Relaxed surfaces of NiTe2 (P-3m1)

Miller indices refer to the conventional cell with roughly a = 3.9 Å, c = 5.3 Å. A slab's termination, or an adsorbate's site, needn't be the most stable one. Unless it was free, the lattice is the bulk crystal's, which may come from another functional.

A (0001) slab (2 Ni and 4 Te atoms), relaxed in RPBE:
6
Lattice="3.8616 0 0 -1.9308 3.3442 0 0 0 22.3543" pbc="T T F"
Te 1.931 1.115 7.018
Ni 0 0 8.379
Te 0 2.229 9.701
Te 1.931 1.115 12.653
Ni 0 0 13.975
Te 0 2.229 15.337

A (0001) slab with H added as an adsorbate (1 H, 6 Ni and 12 Te atoms), relaxed in RPBE with the first 9 atoms held:
19
Lattice="0 6.6885 0 -5.7924 3.3442 0 0 0 22.3543" pbc="T T F"
Te -1.931 1.115 5.768
Te -3.862 4.459 5.768
Te 0 4.459 5.768
Ni 0 0 7.129
Ni -1.931 3.344 7.129
Ni -3.862 6.688 7.129
Te -3.862 2.229 8.451
Te 0 2.229 8.451
Te -1.931 5.574 8.451
Te -3.996 4.536 11.325
Te -1.91 1.139 11.608
Te -0.011 4.429 11.608
Ni -2.069 3.424 12.669
Ni -5.725 3.348 12.888
Ni -3.831 6.628 12.888
Te -3.759 2.217 14.134
Te -1.869 5.491 14.134
Te -5.541 5.429 14.494
H -4.47 4.81 15.688

A (0001) slab with H added as an adsorbate (1 H, 6 Ni and 12 Te atoms), relaxed in RPBE with the first 9 atoms held:
19
Lattice="0 6.6885 0 -5.7924 3.3442 0 0 0 22.3543" pbc="T T F"
Te -1.931 1.115 5.768
Te -3.862 4.459 5.768
Te 0 4.459 5.768
Ni 0 0 7.129
Ni -1.931 3.344 7.129
Ni -3.862 6.688 7.129
Te -3.862 2.229 8.451
Te 0 2.229 8.451
Te -1.931 5.574 8.451
Te -3.745 4.526 11.256
Te -1.873 1.109 11.56
Te -5.768 7.856 11.56
Ni -5.634 3.435 12.748
Ni -1.951 3.366 12.799
Ni -3.853 6.66 12.799
H -0.844 6.201 13.935
Te -3.834 2.235 14.125
Te -5.774 5.595 14.125
Te -2.404 5.3 14.483

A (0001) slab with H added as an adsorbate (1 H, 6 Ni and 12 Te atoms), relaxed in RPBE with the first 9 atoms held:
19
Lattice="0 6.6885 0 -5.7924 3.3442 0 0 0 22.3543" pbc="T T F"
Te -1.931 1.115 5.768
Te -3.862 4.459 5.768
Te 0 4.459 5.768
Ni 0 0 7.129
Ni -1.931 3.344 7.129
Ni -3.862 6.688 7.129
Te -3.862 2.229 8.451
Te 0 2.229 8.451
Te -1.931 5.574 8.451
Te -1.899 1.125 11.374
Te 0 4.412 11.388
Te -3.893 4.469 11.374
Ni -1.971 3.353 12.735
Ni 0 6.637 12.736
Ni -3.821 6.697 12.735
Te 0 2.205 14.098
Te -1.93 5.561 14.069
Te -3.862 8.905 14.069
H 0 2.175 15.829

A (0001) slab (6 Ni and 12 Te atoms), relaxed in RPBE with the first 9 atoms held:
18
Lattice="0 6.6885 0 -5.7924 3.3442 0 0 0 22.3543" pbc="T T F"
Te -1.931 1.115 5.768
Te -3.862 4.459 5.768
Te 0 4.459 5.768
Ni 0 0 7.129
Ni -1.931 3.344 7.129
Ni -3.862 6.688 7.129
Te -3.862 2.229 8.451
Te 0 2.229 8.451
Te -1.931 5.574 8.451
Te -1.91 1.103 11.44
Te -3.841 4.447 11.44
Te -5.771 7.791 11.44
Ni -5.772 3.332 12.755
Ni -1.91 3.332 12.756
Ni -3.841 6.676 12.755
Te -3.841 2.217 14.119
Te -5.772 5.562 14.12
Te -1.91 5.562 14.119

A (0001) slab with CO added as an adsorbate (1 C, 6 Ni, 1 O and 12 Te atoms), relaxed in RPBE with the first 9 atoms held:
20
Lattice="0 6.6885 0 -5.7924 3.3442 0 0 0 22.3543" pbc="T T F"
Te -1.931 1.115 5.768
Te -3.862 4.459 5.768
Te 0 4.459 5.768
Ni 0 0 7.129
Ni -1.931 3.344 7.129
Ni -3.862 6.688 7.129
Te -3.862 2.229 8.451
Te 0 2.229 8.451
Te -1.931 5.574 8.451
Te -3.862 4.436 11.44
Te 0 4.436 11.44
Te -1.931 7.78 11.439
Ni -1.931 3.321 12.755
Ni -3.861 6.665 12.755
Ni -0.001 6.665 12.755
Te 0 2.207 14.118
Te -1.931 5.551 14.119
Te -3.862 8.895 14.118
O -1.931 2.958 18.704
C -1.931 1.821 18.782
